Relaxed point defects in SrSiO3 (Pm-3m)

Each is one defect in a periodic cell, named by the atoms that it adds and removes. Nearby atoms may have rearranged, and its site needn't be the most stable one. Unless it was free, the lattice is the bulk crystal's, which may come from another functional.

Ti in place of one Si atom (O48Si15Sr16Ti, charge -2, atomic moments summing to 1.8 μB), loosely relaxed in r2SCAN:
80
Lattice="7.3156 7.3156 0 7.3156 0 -7.3156 0 7.3156 -7.3156" pbc="T T T"
Sr 10.943 10.946 -14.598
Ti 9.144 9.142 -12.803
Si 12.802 12.799 -12.803
Sr 7.301 3.666 -10.96
O 5.492 5.486 -10.962
Sr 3.675 7.301 -10.958
Sr 7.346 7.341 -11.004
Sr 10.942 7.341 -11.005
Sr 7.331 10.965 -10.984
Sr 10.957 10.966 -10.985
O 9.144 9.161 -10.769
O 5.491 3.665 -9.144
O 3.675 5.483 -9.146
Si 5.495 5.485 -9.145
O 7.309 5.483 -9.146
Si 9.144 5.485 -9.145
O 5.491 7.304 -9.146
O 9.144 7.292 -9.121
Si 5.486 9.142 -9.145
O 7.291 9.147 -9.114
Si 9.144 9.145 -9.109
O 10.997 9.147 -9.114
Si 12.802 9.142 -9.145
O 9.144 11 -9.115
Si 9.144 12.8 -9.145
Sr 7.345 3.629 -7.283
Sr 3.676 3.67 -7.33
O 5.492 5.483 -7.328
O 9.144 5.516 -7.341
Sr 0.017 7.317 -7.309
Sr 3.64 7.316 -7.308
Sr 7.302 7.3 -7.333
Sr 10.986 7.3 -7.332
O 5.509 9.14 -7.34
O 9.144 9.143 -7.307
O 12.778 9.14 -7.34
Sr 7.296 10.985 -7.33
O 9.144 12.765 -7.348
Si 5.453 1.827 -5.487
O 7.12 1.825 -5.488
O 5.464 3.679 -5.485
O 9.144 3.874 -5.47
Si 1.828 5.442 -5.49
O 3.684 5.449 -5.49
Si 5.486 5.484 -5.487
O 7.288 5.522 -5.483
Si 9.144 5.527 -5.484
O 11 5.522 -5.483
O 1.828 7.095 -5.503
O 5.509 7.289 -5.489
O 9.144 7.324 -5.486
O 12.78 7.289 -5.489
O 3.852 9.142 -5.488
Si 5.518 9.142 -5.487
O 7.32 9.141 -5.488
Si 9.144 9.142 -5.487
O 10.968 9.141 -5.488
O 5.509 10.995 -5.485
O 9.144 10.961 -5.489
O 7.288 12.765 -5.49
O 9.144 9.142 -3.667
O 5.463 1.828 -3.635
Sr 3.671 3.667 -3.645
O 1.828 5.452 -3.634
O 5.481 5.486 -3.647
O 9.144 5.519 -3.626
Sr 7.297 7.302 -3.642
O 5.509 9.144 -3.635
Si 1.828 1.822 -1.866
O 3.681 1.824 -1.859
O 1.829 3.677 -1.853
O 9.144 7.284 -1.86
O 7.291 9.14 -1.859
O 5.481 3.665 -1.829
O 3.663 5.484 -1.83
Si 5.477 5.485 -1.829
O 7.297 5.484 -1.83
O 5.48 7.304 -1.831
O 1.829 1.809 -0.206
O 5.481 5.484 -0.012

Ti in place of one Si atom (O48Si15Sr16Ti, charge -1, atomic moments summing to 0.9 μB), loosely relaxed in r2SCAN:
80
Lattice="7.3156 7.3156 0 7.3156 0 -7.3156 0 7.3156 -7.3156" pbc="T T T"
Sr 10.969 10.97 -14.624
Sr 14.623 14.622 -14.624
Ti 9.137 9.139 -12.803
Si 12.798 12.799 -12.804
Sr 7.307 3.664 -10.961
O 5.484 5.481 -10.965
Sr 3.661 7.301 -10.961
Sr 7.311 7.31 -10.988
Sr 10.968 10.974 -10.981
O 9.14 9.146 -10.838
O 9.138 3.662 -9.153
Si 5.483 5.482 -9.146
O 7.304 5.482 -9.146
Si 9.137 5.482 -9.146
O 5.484 7.304 -9.146
O 9.139 7.302 -9.137
Si 5.481 9.14 -9.145
O 7.299 9.141 -9.134
Si 9.139 9.143 -9.118
O 10.979 9.141 -9.136
Si 12.797 9.139 -9.145
O 9.139 10.982 -9.133
O 12.8 10.975 -9.147
Si 9.137 12.798 -9.145
O 10.974 12.797 -9.145
Sr 7.312 3.654 -7.303
O 5.483 5.482 -7.328
O 9.14 5.513 -7.334
Sr 3.656 7.306 -7.311
Sr 7.303 7.302 -7.329
Sr 10.978 7.304 -7.331
O 5.512 9.14 -7.337
O 9.138 9.14 -7.311
O 12.766 9.14 -7.338
Sr 7.302 10.979 -7.332
Sr 10.978 10.977 -7.332
O 9.139 12.766 -7.338
Si 5.436 1.825 -5.488
O 7.122 1.824 -5.487
O 5.452 3.675 -5.487
O 9.141 3.835 -5.482
Si 1.824 5.44 -5.49
O 3.673 5.454 -5.489
Si 5.482 5.483 -5.488
O 7.291 5.513 -5.487
Si 9.139 5.524 -5.485
O 10.988 5.51 -5.487
O 1.825 7.129 -5.495
O 5.509 7.291 -5.488
O 9.139 7.324 -5.488
O 12.768 7.291 -5.487
O 3.837 9.14 -5.488
Si 5.524 9.141 -5.488
O 7.32 9.141 -5.487
Si 9.137 9.14 -5.488
O 10.954 9.141 -5.487
O 5.51 10.99 -5.487
O 9.139 10.957 -5.489
O 7.291 12.767 -5.489
Sr 7.311 3.658 -3.668
Sr 3.653 7.31 -3.669
O 9.138 9.14 -3.665
O 5.45 1.825 -3.638
Sr 3.658 3.662 -3.644
O 1.823 5.453 -3.641
O 5.479 5.482 -3.649
O 9.139 5.515 -3.637
Sr 7.303 7.301 -3.646
O 5.514 9.141 -3.638
Si 1.823 1.822 -1.858
O 3.663 1.822 -1.84
O 5.48 3.659 -1.831
O 3.653 5.483 -1.83
Si 5.475 5.482 -1.83
O 7.299 5.482 -1.831
O 5.48 7.304 -1.831
O 9.139 7.299 -1.841
O 7.299 9.139 -1.843
O 1.825 1.816 -0.138
O 5.479 5.482 -0.012

Fe in place of one Si atom (FeO48Si15Sr16, charge -2, atomic moments summing to 3.9 μB), loosely relaxed in r2SCAN:
80
Lattice="7.3156 7.3156 0 7.3156 0 -7.3156 0 7.3156 -7.3156" pbc="T T T"
Sr 7.329 7.329 -14.606
Sr 10.942 10.939 -14.591
Fe 9.144 9.141 -12.803
Si 12.802 12.802 -12.804
Sr 7.308 3.672 -10.959
O 5.489 5.484 -10.966
Sr 3.671 7.299 -10.959
Sr 7.345 7.344 -11.015
Sr 10.943 7.346 -11.015
Sr 7.333 10.955 -11
Sr 10.955 10.953 -10.999
O 9.144 9.157 -10.787
O 3.68 9.14 -9.169
O 5.49 3.664 -9.144
O 3.669 5.484 -9.145
Si 5.492 5.483 -9.146
O 7.31 5.484 -9.145
Si 9.144 5.485 -9.144
O 5.49 7.301 -9.147
O 9.144 7.294 -9.119
Si 5.486 9.14 -9.144
O 7.292 9.144 -9.121
Si 9.144 9.147 -9.116
O 10.995 9.144 -9.121
Si 12.801 9.14 -9.144
O 9.143 10.999 -9.116
Si 9.144 12.801 -9.144
Sr 7.345 3.626 -7.275
Sr 3.67 3.671 -7.331
O 5.489 5.482 -7.326
O 9.145 5.513 -7.333
Sr 3.644 7.33 -7.291
Sr 7.304 7.296 -7.331
Sr 10.983 7.298 -7.331
O 5.523 9.142 -7.341
O 9.143 9.144 -7.311
O 12.766 9.141 -7.341
Sr 7.302 10.988 -7.331
O 9.144 12.768 -7.339
Si 5.444 1.828 -5.487
O 7.104 1.828 -5.487
O 5.447 3.684 -5.486
O 9.144 3.848 -5.47
Si 1.828 5.448 -5.49
O 3.678 5.454 -5.489
Si 5.487 5.486 -5.489
O 7.294 5.515 -5.485
Si 9.144 5.519 -5.483
O 10.994 5.515 -5.484
O 1.829 7.119 -5.506
O 5.525 7.288 -5.487
O 9.144 7.326 -5.487
O 12.762 7.288 -5.487
O 3.868 9.142 -5.487
Si 5.528 9.144 -5.487
O 7.326 9.143 -5.488
Si 9.144 9.142 -5.488
O 10.961 9.143 -5.487
O 5.525 10.999 -5.486
O 9.144 10.958 -5.489
O 7.294 12.77 -5.49
O 5.481 5.485 -3.65
O 9.143 9.14 -3.665
O 5.451 1.828 -3.632
Sr 3.664 3.67 -3.643
O 1.829 5.458 -3.64
O 9.145 5.517 -3.634
Sr 7.302 7.297 -3.644
O 5.523 9.144 -3.632
Si 1.828 1.824 -1.86
O 1.828 3.677 -1.855
O 9.144 7.288 -1.857
O 7.292 9.14 -1.853
O 5.482 3.664 -1.829
O 3.662 5.484 -1.83
Si 5.48 5.483 -1.83
O 7.303 5.484 -1.83
O 5.482 7.301 -1.832
O 1.827 1.811 -0.189
O 5.482 5.483 -0.011

Fe in place of one Si atom (FeO48Si15Sr16, atomic moments summing to 3.9 μB), loosely relaxed in r2SCAN:
80
Lattice="7.3156 7.3156 0 7.3156 0 -7.3156 0 7.3156 -7.3156" pbc="T T T"
Fe 9.144 9.141 -12.803
Si 12.802 12.803 -12.803
Sr 7.309 3.666 -10.966
O 5.486 5.485 -10.969
Sr 3.665 7.305 -10.966
Sr 7.305 7.317 -10.984
Sr 10.986 10.967 -10.979
O 9.144 9.162 -10.929
O 7.326 9.142 -9.153
O 10.96 9.142 -9.153
Si 5.486 5.481 -9.145
O 7.317 5.484 -9.145
Si 9.144 5.487 -9.145
O 5.487 7.306 -9.146
O 9.142 7.319 -9.147
Si 5.485 9.139 -9.145
Si 9.144 9.139 -9.101
Si 12.801 9.139 -9.145
O 5.488 10.97 -9.145
O 9.142 10.97 -9.14
O 12.803 10.97 -9.145
O 7.316 12.8 -9.145
Si 9.144 12.802 -9.145
O 10.971 12.8 -9.145
Sr 3.666 3.665 -7.325
Sr 7.305 3.652 -7.307
O 5.486 5.484 -7.322
O 9.144 5.496 -7.326
Sr 3.67 7.316 -7.31
Sr 7.309 7.302 -7.323
Sr 10.979 7.301 -7.327
Sr 14.618 7.316 -7.307
O 5.522 9.142 -7.343
O 9.144 9.142 -7.307
O 12.765 9.141 -7.343
Sr 3.668 10.968 -7.311
Sr 7.306 10.98 -7.322
O 9.144 12.786 -7.327
Si 5.44 1.829 -5.487
O 7.151 1.827 -5.488
O 5.453 3.68 -5.486
O 9.144 3.739 -5.472
Si 1.828 5.446 -5.481
O 0.003 5.485 -5.487
O 3.654 5.485 -5.487
Si 5.487 5.487 -5.488
O 7.319 5.484 -5.487
Si 9.144 5.521 -5.493
O 10.97 5.483 -5.486
O 1.83 7.228 -5.503
O 5.517 7.294 -5.488
O 9.145 7.318 -5.487
O 12.768 7.294 -5.488
O 3.822 9.142 -5.487
Si 5.533 9.145 -5.487
O 7.323 9.143 -5.488
Si 9.144 9.141 -5.487
O 10.965 9.143 -5.487
O 5.517 10.996 -5.487
O 9.145 10.964 -5.488
Sr 7.302 3.653 -3.667
O 5.486 5.485 -3.653
Sr 3.668 7.318 -3.664
Sr 7.307 7.306 -3.654
O 9.144 9.144 -3.668
O 5.45 1.827 -3.631
Sr 3.663 3.667 -3.646
O 1.828 5.474 -3.647
O 9.144 5.499 -3.647
O 5.523 9.142 -3.632
Si 1.828 1.835 -1.874
O 0.011 1.826 -1.821
O 3.645 1.826 -1.821
O 1.827 3.654 -1.827
O 3.656 5.484 -1.83
Si 5.485 5.481 -1.83
O 5.488 7.306 -1.83
O 9.142 7.319 -1.834
O 1.828 1.807 -0.045
O 5.487 5.484 -0.006

Fe in place of one Si atom (FeO48Si15Sr16, charge +2, atomic moments summing to 3.8 μB), loosely relaxed in r2SCAN:
80
Lattice="7.3156 7.3156 0 7.3156 0 -7.3156 0 7.3156 -7.3156" pbc="T T T"
Fe 9.144 9.142 -12.803
Si 12.802 12.8 -12.802
Sr 7.313 3.659 -10.972
Sr 7.31 7.308 -10.973
Sr 10.98 10.975 -10.972
O 12.802 12.8 -10.972
Sr 10.977 14.624 -10.972
O 9.144 9.155 -10.925
Si 5.486 5.486 -9.144
O 7.317 5.485 -9.145
Si 9.144 5.483 -9.146
O 5.487 7.315 -9.145
O 9.144 7.314 -9.142
Si 5.486 9.143 -9.145
O 7.316 9.143 -9.14
Si 9.144 9.138 -9.084
O 10.971 9.143 -9.14
Si 12.802 9.143 -9.146
O 9.144 10.968 -9.139
O 12.802 10.971 -9.145
O 7.317 12.8 -9.145
Si 9.144 12.799 -9.146
O 10.971 12.8 -9.145
Sr 3.661 3.661 -7.319
Sr 7.311 3.661 -7.319
O 5.487 5.484 -7.315
O 9.144 5.489 -7.316
Sr 3.665 7.31 -7.317
Sr 7.312 7.31 -7.317
Sr 10.976 7.31 -7.316
Sr 14.622 7.31 -7.316
O 5.493 9.144 -7.315
O 9.144 9.143 -7.307
O 12.796 9.144 -7.315
Sr 7.311 10.977 -7.319
O 9.144 12.793 -7.317
Si 5.426 1.826 -5.488
O 7.272 1.827 -5.487
O 5.481 3.652 -5.488
O 9.144 3.705 -5.475
Si 1.828 5.424 -5.484
O 3.657 5.478 -5.488
Si 5.486 5.485 -5.486
O 7.315 5.49 -5.486
Si 9.144 5.546 -5.491
O 10.972 5.49 -5.486
O 1.829 7.263 -5.5
O 5.492 7.316 -5.487
O 9.144 7.324 -5.486
O 12.795 7.316 -5.486
O 3.701 9.142 -5.487
Si 5.546 9.142 -5.488
O 7.327 9.143 -5.487
Si 9.144 9.143 -5.487
O 10.961 9.143 -5.487
O 5.492 10.968 -5.488
O 9.144 10.961 -5.488
O 7.315 12.794 -5.488
O 5.48 1.826 -3.661
Sr 3.66 3.659 -3.657
Sr 7.307 3.659 -3.657
O 1.828 5.48 -3.659
O 5.486 5.484 -3.657
O 9.144 5.491 -3.66
Sr 3.662 7.307 -3.658
Sr 7.31 7.308 -3.657
O 5.492 9.142 -3.66
O 9.144 9.142 -3.668
Si 1.828 1.829 -1.89
O 3.656 1.825 -1.835
O 1.828 3.652 -1.832
O 5.486 3.656 -1.829
O 3.655 5.485 -1.829
Si 5.486 5.485 -1.829
O 5.486 7.315 -1.829
O 9.144 7.314 -1.836
O 7.316 9.141 -1.834
O 1.828 1.813 -0.049
Sr 3.662 3.66 -0.003
O 5.485 5.484 0

Fe in place of one Si atom (FeO48Si15Sr16, charge -3, atomic moments summing to 3 μB), loosely relaxed in r2SCAN:
80
Lattice="7.3156 7.3156 0 7.3156 0 -7.3156 0 7.3156 -7.3156" pbc="T T T"
Sr 7.341 7.342 -14.601
Sr 10.93 10.924 -14.586
Fe 9.144 9.141 -12.803
Si 12.802 12.801 -12.803
Sr 7.307 3.671 -10.959
O 5.489 5.483 -10.964
Sr 3.674 7.3 -10.958
Sr 7.357 7.359 -11.022
Sr 10.93 7.361 -11.02
Sr 7.346 10.942 -11.005
Sr 10.943 10.941 -11.003
O 9.144 9.15 -10.763
O 5.49 3.664 -9.146
O 3.67 5.484 -9.145
Si 5.494 5.483 -9.145
O 7.309 5.484 -9.145
Si 9.144 5.485 -9.145
O 5.49 7.303 -9.146
O 9.143 7.293 -9.114
Si 5.486 9.141 -9.145
O 7.291 9.145 -9.113
Si 9.144 9.146 -9.11
O 10.997 9.145 -9.112
Si 12.801 9.141 -9.145
O 9.143 11.001 -9.113
Si 9.144 12.801 -9.145
Sr 7.358 3.609 -7.269
Sr 3.674 3.67 -7.332
O 5.489 5.483 -7.326
O 9.145 5.519 -7.338
Sr 3.631 7.344 -7.286
Sr 7.3 7.298 -7.331
Sr 10.987 7.3 -7.332
O 5.522 9.143 -7.345
O 9.143 9.142 -7.31
O 12.767 9.142 -7.345
Sr 7.299 10.987 -7.332
O 9.144 12.77 -7.346
Si 5.444 1.828 -5.487
O 7.094 1.826 -5.488
O 5.452 3.685 -5.485
O 9.146 3.868 -5.482
Si 1.828 5.447 -5.488
O 3.682 5.451 -5.49
Si 5.487 5.486 -5.488
O 7.291 5.517 -5.484
Si 9.144 5.52 -5.485
O 10.998 5.518 -5.484
O 1.828 7.099 -5.494
O 5.52 7.286 -5.487
O 9.144 7.319 -5.486
O 12.767 7.286 -5.487
O 3.877 9.144 -5.486
Si 5.528 9.143 -5.488
O 7.322 9.143 -5.487
Si 9.144 9.142 -5.487
O 10.965 9.142 -5.488
O 5.52 11.001 -5.486
O 9.144 10.963 -5.49
O 7.29 12.766 -5.49
O 9.143 9.14 -3.665
O 5.451 1.829 -3.63
Sr 3.666 3.669 -3.642
O 1.829 5.452 -3.636
O 5.481 5.484 -3.649
O 9.145 5.516 -3.628
Sr 7.298 7.297 -3.644
O 5.522 9.144 -3.63
Si 1.829 1.825 -1.866
O 3.681 1.824 -1.862
O 1.828 3.678 -1.859
O 9.144 7.285 -1.86
O 7.291 9.139 -1.863
O 5.483 3.664 -1.83
O 3.664 5.485 -1.829
Si 5.479 5.484 -1.829
O 7.302 5.484 -1.829
O 5.483 7.303 -1.83
O 1.827 1.817 -0.212
O 5.482 5.483 -0.011

Fe in place of one Si atom (FeO48Si15Sr16, charge -1, atomic moments summing to 4.9 μB), loosely relaxed in r2SCAN:
80
Lattice="7.3156 7.3156 0 7.3156 0 -7.3156 0 7.3156 -7.3156" pbc="T T T"
Sr 7.319 7.317 -14.625
Sr 10.964 10.963 -14.627
Fe 9.144 9.141 -12.803
Si 12.802 12.802 -12.803
Sr 7.308 3.666 -10.966
O 5.486 5.483 -10.968
Sr 3.668 7.305 -10.964
Sr 7.323 7.318 -10.982
Sr 10.965 7.321 -10.98
Sr 7.326 10.968 -10.98
Sr 10.962 10.965 -10.978
O 9.143 9.143 -10.83
O 5.487 3.659 -9.146
O 3.665 5.484 -9.145
Si 5.486 5.482 -9.145
O 7.308 5.484 -9.145
Si 9.144 5.486 -9.145
O 5.488 7.304 -9.146
O 9.143 7.299 -9.123
Si 5.485 9.139 -9.145
O 7.3 9.142 -9.125
Si 9.144 9.144 -9.118
O 10.987 9.142 -9.125
Si 12.801 9.139 -9.145
O 9.143 10.989 -9.123
Si 9.144 12.802 -9.145
Sr 3.668 3.664 -7.327
Sr 7.324 3.65 -7.309
O 5.486 5.483 -7.323
O 9.145 5.507 -7.332
Sr 3.654 7.32 -7.311
Sr 7.301 7.304 -7.324
Sr 10.987 7.306 -7.326
O 5.506 9.144 -7.332
O 9.143 9.141 -7.31
O 12.784 9.143 -7.332
Sr 7.305 10.982 -7.325
O 9.145 12.781 -7.332
Si 5.457 1.828 -5.487
O 7.169 1.828 -5.487
O 5.467 3.674 -5.486
O 9.144 3.799 -5.486
Si 1.828 5.456 -5.486
O 3.672 5.464 -5.487
Si 5.487 5.487 -5.488
O 7.301 5.505 -5.488
Si 9.144 5.511 -5.487
O 10.987 5.505 -5.487
O 1.829 7.168 -5.49
O 5.504 7.299 -5.486
O 9.144 7.319 -5.488
O 12.782 7.299 -5.486
O 3.803 9.143 -5.487
Si 5.515 9.144 -5.488
O 7.319 9.143 -5.487
Si 9.144 9.142 -5.487
O 10.969 9.143 -5.487
O 5.504 10.99 -5.486
O 9.145 10.963 -5.489
O 7.301 12.779 -5.487
O 5.485 5.483 -3.652
O 9.143 9.141 -3.665
O 5.469 1.828 -3.642
Sr 3.664 3.663 -3.648
O 1.829 5.465 -3.642
O 9.145 5.506 -3.642
Sr 7.304 7.302 -3.65
O 5.505 9.144 -3.642
Si 1.829 1.829 -1.857
O 3.672 1.827 -1.85
O 7.3 9.142 -1.85
O 1.828 3.673 -1.849
O 5.486 3.659 -1.831
O 3.664 5.484 -1.829
Si 5.487 5.482 -1.829
O 7.308 5.484 -1.829
O 5.486 7.304 -1.831
O 9.143 7.299 -1.849
O 1.827 1.824 -0.146
O 5.484 5.483 -0.007

Fe in place of one Si atom (FeO48Si15Sr16, charge +1, atomic moments summing to 2.9 μB), loosely relaxed in r2SCAN:
80
Lattice="7.3156 7.3156 0 7.3156 0 -7.3156 0 7.3156 -7.3156" pbc="T T T"
Fe 9.144 9.142 -12.803
Si 12.802 12.8 -12.803
Sr 7.311 3.659 -10.971
Sr 3.662 7.311 -10.971
Sr 7.311 7.31 -10.97
Sr 10.981 10.975 -10.967
O 12.802 12.8 -10.976
O 9.144 9.155 -10.93
Si 5.487 5.484 -9.145
O 7.317 5.485 -9.145
Si 9.144 5.485 -9.145
O 5.487 7.314 -9.145
O 9.143 7.317 -9.142
Si 5.486 9.142 -9.145
O 7.318 9.142 -9.14
Si 9.144 9.139 -9.081
O 10.969 9.142 -9.14
Si 12.801 9.142 -9.145
O 5.487 10.969 -9.145
O 9.143 10.968 -9.139
O 12.803 10.969 -9.144
O 7.317 12.8 -9.145
Si 9.144 12.8 -9.145
O 10.971 12.8 -9.145
Sr 3.662 3.66 -7.321
Sr 7.311 3.66 -7.321
O 5.487 5.484 -7.315
O 9.144 5.488 -7.315
Sr 3.664 7.31 -7.323
Sr 7.313 7.309 -7.318
Sr 10.975 7.309 -7.32
O 5.491 9.142 -7.315
O 9.144 9.143 -7.304
O 12.796 9.142 -7.315
Sr 7.31 10.974 -7.318
O 5.486 12.799 -7.315
O 9.144 12.793 -7.316
Si 5.425 1.827 -5.487
O 7.271 1.827 -5.488
O 5.482 3.651 -5.488
O 9.144 3.708 -5.474
Si 1.828 5.424 -5.484
O 3.657 5.479 -5.488
Si 5.486 5.485 -5.488
O 7.315 5.489 -5.486
Si 9.144 5.545 -5.491
O 10.973 5.489 -5.486
O 1.829 7.261 -5.501
O 5.489 7.318 -5.487
O 9.145 7.324 -5.487
O 12.797 7.318 -5.487
O 3.701 9.142 -5.487
Si 5.547 9.142 -5.487
O 7.326 9.143 -5.487
Si 9.144 9.142 -5.487
O 10.962 9.143 -5.488
O 5.489 10.967 -5.488
O 9.145 10.961 -5.487
O 7.315 12.795 -5.488
O 5.481 1.826 -3.66
Sr 3.661 3.66 -3.653
Sr 7.307 3.659 -3.653
O 1.828 5.481 -3.659
O 5.486 5.485 -3.66
O 9.144 5.492 -3.659
Sr 3.662 7.309 -3.652
Sr 7.31 7.311 -3.657
O 5.491 9.142 -3.66
O 9.144 9.143 -3.671
Si 1.828 1.831 -1.893
O 3.654 1.826 -1.834
O 1.827 3.652 -1.832
O 3.655 5.485 -1.83
Si 5.485 5.484 -1.83
O 5.486 7.314 -1.83
O 9.143 7.318 -1.836
O 7.318 9.141 -1.834
O 1.828 1.814 -0.045
Sr 3.661 3.66 -0.008
Sr 7.308 7.309 -0.005

Cr in place of one Si atom (CrO48Si15Sr16, atomic moments summing to 1.8 μB), loosely relaxed in r2SCAN:
80
Lattice="7.3156 7.3156 0 7.3156 0 -7.3156 0 7.3156 -7.3156" pbc="T T T"
Cr 9.144 9.143 -12.802
Si 12.801 12.799 -12.803
Sr 7.309 3.661 -10.969
O 5.487 5.485 -10.97
Sr 3.663 7.31 -10.969
Sr 7.32 7.3 -10.972
O 5.484 9.143 -10.971
Sr 10.972 10.986 -10.974
O 9.145 9.156 -10.894
O 5.487 3.657 -9.143
O 3.662 5.484 -9.145
Si 5.487 5.485 -9.145
O 7.312 5.484 -9.145
Si 9.143 5.485 -9.145
O 5.487 7.313 -9.145
O 9.144 7.309 -9.139
Si 5.486 9.142 -9.146
O 7.31 9.144 -9.14
Si 9.144 9.142 -9.115
O 10.977 9.145 -9.139
Si 12.802 9.142 -9.146
O 9.145 10.976 -9.135
Si 9.143 12.8 -9.145
Sr 3.663 3.66 -7.318
Sr 7.319 3.67 -7.316
Sr 10.969 3.671 -7.313
O 5.488 5.484 -7.319
O 9.144 5.503 -7.325
Sr 3.654 7.299 -7.318
Sr 7.313 7.307 -7.324
Sr 10.976 7.308 -7.322
O 5.49 9.141 -7.321
O 9.143 9.143 -7.311
O 12.8 9.141 -7.32
Sr 7.31 10.977 -7.321
O 9.144 12.778 -7.327
Sr 7.318 14.612 -7.32
Si 5.456 1.826 -5.487
O 7.242 1.827 -5.487
O 5.482 3.658 -5.487
O 9.144 3.76 -5.475
Si 1.827 5.453 -5.488
O 3.666 5.466 -5.487
Si 5.485 5.483 -5.487
O 7.306 5.504 -5.486
Si 9.144 5.517 -5.487
O 10.982 5.505 -5.485
O 1.827 7.21 -5.499
O 5.492 7.308 -5.488
O 9.143 7.322 -5.486
O 12.798 7.308 -5.489
O 3.73 9.142 -5.488
Si 5.515 9.142 -5.488
O 7.319 9.141 -5.488
Si 9.144 9.143 -5.487
O 10.968 9.141 -5.488
O 5.492 10.974 -5.487
O 9.143 10.963 -5.487
O 7.305 12.781 -5.488
Sr 3.663 3.659 -3.657
Sr 7.317 3.672 -3.657
O 5.484 5.485 -3.655
Sr 3.653 7.301 -3.658
Sr 7.31 7.309 -3.651
O 5.489 9.143 -3.655
O 9.144 9.143 -3.663
O 1.829 5.465 -3.65
O 9.145 5.506 -3.648
Si 1.828 1.826 -1.859
O 3.661 1.828 -1.834
O 1.829 3.659 -1.837
O 5.484 3.656 -1.829
O 3.66 5.483 -1.831
Si 5.485 5.485 -1.829
O 7.309 5.483 -1.83
O 5.484 7.312 -1.83
O 9.144 7.307 -1.84
O 7.31 9.142 -1.834
O 1.827 1.815 -0.079
O 5.485 5.484 -0.004

Cr in place of one Si atom (CrO48Si15Sr16, charge -2, atomic moments summing to 3.5 μB), loosely relaxed in r2SCAN:
80
Lattice="7.3156 7.3156 0 7.3156 0 -7.3156 0 7.3156 -7.3156" pbc="T T T"
Sr 7.329 7.346 -14.611
Cr 9.144 9.143 -12.803
O 10.985 12.805 -12.804
Si 12.802 12.8 -12.803
O 14.618 12.794 -12.802
Sr 7.308 3.676 -10.962
O 5.486 5.484 -10.963
O 9.143 5.477 -10.958
Sr 7.329 7.346 -10.996
Sr 10.958 7.347 -10.997
Sr 7.33 10.939 -10.994
Sr 10.957 10.938 -10.994
O 9.144 12.81 -10.956
Sr 10.981 14.609 -10.963
O 9.143 9.143 -10.776
O 5.487 3.669 -9.145
O 3.666 5.485 -9.145
Si 5.486 5.485 -9.145
O 7.307 5.484 -9.145
Si 9.144 5.484 -9.145
O 5.486 7.3 -9.145
O 9.144 7.284 -9.107
Si 5.486 9.142 -9.145
O 7.293 9.142 -9.117
Si 9.144 9.142 -9.11
O 10.995 9.141 -9.117
Si 12.802 9.142 -9.145
O 9.143 11.001 -9.107
Si 9.144 12.8 -9.145
Sr 7.33 3.622 -7.295
Sr 3.665 3.674 -7.328
O 5.486 5.484 -7.327
O 9.144 5.492 -7.332
Sr 3.643 7.346 -7.296
Sr 7.306 7.294 -7.327
Sr 10.981 7.294 -7.327
O 5.527 9.142 -7.35
O 9.144 9.142 -7.307
O 12.761 9.142 -7.349
Sr 3.642 10.936 -7.295
Sr 7.307 10.99 -7.328
O 9.144 12.791 -7.333
Si 5.433 1.827 -5.487
O 7.087 1.827 -5.487
O 5.438 3.692 -5.487
O 9.144 3.797 -5.484
Si 1.828 5.482 -5.487
O 3.67 5.478 -5.488
Si 5.486 5.485 -5.487
O 7.302 5.49 -5.488
Si 9.144 5.487 -5.488
O 1.828 7.172 -5.491
O 5.533 7.277 -5.488
O 9.144 7.313 -5.488
O 12.754 7.277 -5.487
O 3.885 9.142 -5.488
Si 5.54 9.142 -5.487
O 7.325 9.143 -5.487
Si 9.144 9.142 -5.487
O 10.964 9.142 -5.487
O 5.534 11.008 -5.487
O 9.144 10.971 -5.487
O 9.144 9.142 -3.668
O 5.445 1.827 -3.625
Sr 3.664 3.675 -3.646
O 5.486 5.484 -3.647
Sr 7.307 7.294 -3.648
O 5.528 9.143 -3.625
Si 1.829 1.827 -1.864
O 3.679 1.827 -1.858
O 1.828 3.685 -1.868
O 9.144 7.284 -1.866
O 7.293 9.142 -1.858
O 5.486 3.669 -1.83
O 3.665 5.485 -1.829
Si 5.486 5.485 -1.83
O 7.306 5.485 -1.829
O 5.486 7.3 -1.83
O 1.828 1.824 -0.198
O 5.486 5.484 -0.012
